Relaxed structures from a DFT study of these cases:
- a 2-atom Pt cluster on bare tetragonal W2N(001), of the β-Mo2N type
- a single Pt adatom on bare tetragonal W2N(001), of the β-Mo2N type
- a 3-atom Pt cluster on bare tetragonal W2N(001), of the β-Mo2N type
- a 4-atom Pt cluster on bare tetragonal W2N(001), of the β-Mo2N type
- a 5-atom Pt cluster on bare tetragonal W2N(001), of the β-Mo2N type
- a 6-atom Pt cluster on bare tetragonal W2N(001), of the β-Mo2N type

They can include metastable forms and reference structures, such as a clean host or a free molecule. Learned potentials proposed many of the starting structures, and made any amorphous part.

A slab (N32Pt6W64, net moment 0.1 μB), relaxed in r2SCAN+rVV10 with the first 48 atoms held:
102
Lattice="12.1025 0 0 0 12.1025 0 0 0 24.8" pbc="T T F"
W 3.026 0 2
W 9.077 0 2
W 0 3.026 2
W 6.051 3.026 2
W 3.026 6.051 2
W 9.077 6.051 2
W 0 9.077 2
W 6.051 9.077 2
N 4.538 1.513 2.143
N 10.59 1.513 2.143
N 1.513 4.538 2.143
N 7.564 4.538 2.143
N 4.538 7.564 2.143
N 10.59 7.564 2.143
N 1.513 10.59 2.143
N 7.564 10.59 2.143
W 0 0 2.286
W 6.051 0 2.286
W 3.026 3.026 2.286
W 9.077 3.026 2.286
W 0 6.051 2.286
W 6.051 6.051 2.286
W 3.026 9.077 2.286
W 9.077 9.077 2.286
W 1.513 1.513 3.96
W 7.564 1.513 3.96
W 4.538 4.538 3.96
W 10.59 4.538 3.96
W 1.513 7.564 3.96
W 7.564 7.564 3.96
W 4.538 10.59 3.96
W 10.59 10.59 3.96
N 3.026 0 4.103
N 9.077 0 4.103
N 0 3.026 4.103
N 6.051 3.026 4.103
N 3.026 6.051 4.103
N 9.077 6.051 4.103
N 0 9.077 4.103
N 6.051 9.077 4.103
W 4.538 1.513 4.246
W 10.59 1.513 4.246
W 1.513 4.538 4.246
W 7.564 4.538 4.246
W 4.538 7.564 4.246
W 10.59 7.564 4.246
W 1.513 10.59 4.246
W 7.564 10.59 4.246
W 9.078 3.028 5.822
W 6.047 0.002 6.136
N 1.507 1.49 6.132
N 7.583 1.522 6.097
W 3.026 3.023 6.127
N 4.536 4.536 6.067
N 10.57 4.521 6.081
W 6.034 6.075 6.103
W 12.082 6.072 6.121
N 1.523 7.54 6.058
N 7.558 7.576 6.085
W 3.052 9.07 6.092
W 9.078 9.068 6.125
N 4.53 10.603 6.072
N 10.632 10.584 6.09
W 0.014 3.012 6.308
W 5.982 2.963 6.282
W 3.1 6.085 6.312
W 9.141 6.112 6.272
W 6.016 9.023 6.325
W 0.041 9.061 6.316
W 0.026 12.06 6.315
W 9.088 12.087 6.338
W 2.978 12.069 6.394
N 9.024 3.136 7.822
W 4.542 1.524 7.974
W 7.541 4.504 7.967
W 1.506 4.565 8.017
W 4.555 7.541 7.978
W 10.513 7.501 8.028
W 1.581 7.569 8.049
W 1.616 10.445 8.013
W 7.58 10.621 8.025
W 7.429 1.401 8.147
W 10.389 1.763 8.077
W 4.642 4.487 8.072
W 10.753 4.695 8.123
W 7.622 7.378 8.104
W 10.377 10.435 8.113
W 4.574 10.543 8.068
W 1.544 1.811 8.186
N 5.99 6.067 8.336
N 0.101 6.19 8.327
N 8.927 8.961 8.33
N 3.136 3.094 8.361
N 3.142 9.008 8.428
N 5.955 12.057 8.37
N 0.005 11.383 8.464
Pt 9.104 0.025 9.751
Pt 9.055 5.664 9.814
Pt 11.881 0.724 9.886
Pt 0.132 3.342 9.857
Pt 7.234 3.078 10.074
Pt 9.808 2.484 10.506

A slab (N32Pt6W64), relaxed in RPBE with the first 48 atoms held:
102
Lattice="12.1025 0 0 0 12.1025 0 0 0 24.8" pbc="T T F"
W 3.026 0 2
W 9.077 0 2
W 0 3.026 2
W 6.051 3.026 2
W 3.026 6.051 2
W 9.077 6.051 2
W 0 9.077 2
W 6.051 9.077 2
N 4.538 1.513 2.143
N 10.59 1.513 2.143
N 1.513 4.538 2.143
N 7.564 4.538 2.143
N 4.538 7.564 2.143
N 10.59 7.564 2.143
N 1.513 10.59 2.143
N 7.564 10.59 2.143
W 0 0 2.286
W 6.051 0 2.286
W 3.026 3.026 2.286
W 9.077 3.026 2.286
W 0 6.051 2.286
W 6.051 6.051 2.286
W 3.026 9.077 2.286
W 9.077 9.077 2.286
W 1.513 1.513 3.96
W 7.564 1.513 3.96
W 4.538 4.538 3.96
W 10.59 4.538 3.96
W 1.513 7.564 3.96
W 7.564 7.564 3.96
W 4.538 10.59 3.96
W 10.59 10.59 3.96
N 3.026 0 4.103
N 9.077 0 4.103
N 0 3.026 4.103
N 6.051 3.026 4.103
N 3.026 6.051 4.103
N 9.077 6.051 4.103
N 0 9.077 4.103
N 6.051 9.077 4.103
W 4.538 1.513 4.246
W 10.59 1.513 4.246
W 1.513 4.538 4.246
W 7.564 4.538 4.246
W 4.538 7.564 4.246
W 10.59 7.564 4.246
W 1.513 10.59 4.246
W 7.564 10.59 4.246
W 9.079 3.029 5.892
N 7.593 1.518 6.143
N 4.542 4.544 6.14
N 10.581 4.518 6.148
N 1.525 7.548 6.1
N 7.554 7.577 6.135
W 3.034 9.086 6.148
N 4.545 10.6 6.114
W 6.058 0.009 6.224
N 1.508 1.485 6.155
W 3.024 3.041 6.179
W 12.089 6.045 6.21
W 6.023 6.091 6.216
W 9.063 9.1 6.177
N 10.602 10.569 6.157
W 0.03 12.028 6.22
W 5.986 2.965 6.332
W 9.143 6.126 6.329
W 0.035 3.017 6.381
W 3.054 6.071 6.388
W 0.056 9.073 6.386
W 6.035 9.067 6.404
W 3.008 12.09 6.423
W 9.092 12.074 6.4
N 8.986 3.112 7.905
W 4.586 1.592 8.121
W 1.459 4.495 8.133
W 7.547 4.564 8.069
W 1.563 7.537 8.125
W 10.498 7.501 8.115
W 4.521 7.582 8.082
W 4.527 10.568 8.143
W 7.636 10.659 8.142
W 7.452 1.412 8.226
W 10.406 1.705 8.236
W 4.681 4.475 8.2
W 10.685 4.647 8.241
W 7.62 7.411 8.196
W 1.419 10.506 8.199
W 1.554 1.672 8.253
W 10.599 10.48 8.309
N 3.079 3.083 8.431
N 9.029 9.057 8.38
N 5.971 6.129 8.473
N 0.067 6.15 8.472
N 3.022 9.081 8.483
N 5.951 12.036 8.488
N 0.015 10.411 9.577
Pt 12.08 0.333 9.802
Pt 9.099 0.114 9.959
Pt 12.066 3.027 9.959
Pt 6.445 3.08 9.973
Pt 9.041 5.7 9.974
Pt 9.368 2.827 10.51
